Relaxed structures from a DFT study of these cases:
- bulk wurtzite Al0.67Sc0.33N; ordered alloy with zigzag chains of the rarer cation, stress-free
- bulk hcp Ti; stress-free
- a shorted capacitor of wurtzite Al0.67Sc0.33N (0001) between Ti(0001) electrodes; 8 cation planes thick, ordered alloy with zigzag chains of the rarer cation, hcp Ti strained to fit the film, single domain

They can include metastable forms, forms that only their symmetry keeps from distorting, and reference structures, such as a clean host or a free molecule. Many lattices were held, and may come from another functional. Learned potentials proposed many of the starting structures, and made any amorphous part.

An electrode's bulk crystal (Ti), relaxed in r2SCAN+rVV10 with the lattice free:
{"group": "P6_3/mmc", "cell": {"a": 2.927, "c": 4.626}, "sites": [["Ti", "2c", "1/3", "2/3", 0.25]]}

A periodic stack of film and electrode (16 Al, 24 N, 8 Sc and 24 Ti atoms), relaxed in r2SCAN+rVV10 with its third lattice vector free:
72
Lattice="5.6364 0 0 -2.8182 4.9051 0 0.2919 3.4303 35.404" pbc="T T T"
Al 2.953 1.862 0.122
Al 0.383 3.148 0.063
N 0.272 3.171 1.925
N 3.084 1.913 1.972
N 2.819 5.004 1.967
Sc -0.742 4.985 2.324
Al -0.766 1.734 2.514
Al 2.051 3.37 2.517
N 4.804 1.86 4.393
N 1.981 3.252 4.395
N -0.628 5.003 4.523
Al 3.006 1.77 4.956
Al 0.189 3.336 4.967
Sc 2.952 5.007 4.951
N 3.085 1.873 6.845
N 0.266 3.234 6.852
N 2.869 5.007 7.118
Sc -0.667 5.007 7.424
Al 4.858 1.801 7.467
Al 2.042 3.306 7.466
N 4.766 1.908 9.343
N 1.95 3.196 9.343
N -0.6 5.005 9.589
Sc 2.907 5.005 9.793
Al 3.01 1.795 9.988
Al 0.193 3.309 9.984
N 3.082 1.902 11.877
N 0.264 3.199 11.871
N 2.814 5.004 11.905
Sc -0.748 5.001 12.264
Al 4.871 1.733 12.447
Al 2.049 3.37 12.444
N 4.822 1.807 14.353
N 2 3.299 14.355
N -0.628 5.003 14.384
Al 2.987 1.748 14.824
Al 0.153 3.356 14.841
Sc 3.028 5.01 15.147
Al 1.762 2.636 17.091
Al 4.602 2.528 17.299
Sc 0.08 5.069 17.641
Ti 2.835 4.896 18.647
N 4.539 3.704 18.909
Ti 0.835 2.869 19.499
N 0.975 4.927 19.628
Ti 3.857 2.065 19.897
N 3.054 6.081 20.369
Ti -0.853 4.934 20.66
Ti 1.973 4.614 21.37
Ti 0.285 2.192 22.106
Ti 0.17 6.971 22.691
Ti 4.184 4.545 23.569
Ti 1.203 4.443 23.921
Ti 2.587 6.802 24.741
Ti -0.202 6.478 25.296
Ti 2.733 4.34 26.029
Ti -0.132 3.986 26.617
Ti -1.612 6.343 27.596
Ti 1.327 6.356 27.671
Ti 2.716 3.805 28.54
Ti 0 3.545 29.15
Ti -0.283 6.236 30.033
Ti 2.61 5.929 30.489
Ti 3.897 3.456 31.173
Ti 0.993 3.576 31.844
N 2.716 4.878 32.157
Ti -0.882 5.709 32.857
N 4.846 3.641 32.958
Ti 2.152 6.481 33.26
N -1.573 7.391 33.631
Ti 2.947 3.536 33.695
Sc 0.177 3.653 35.059
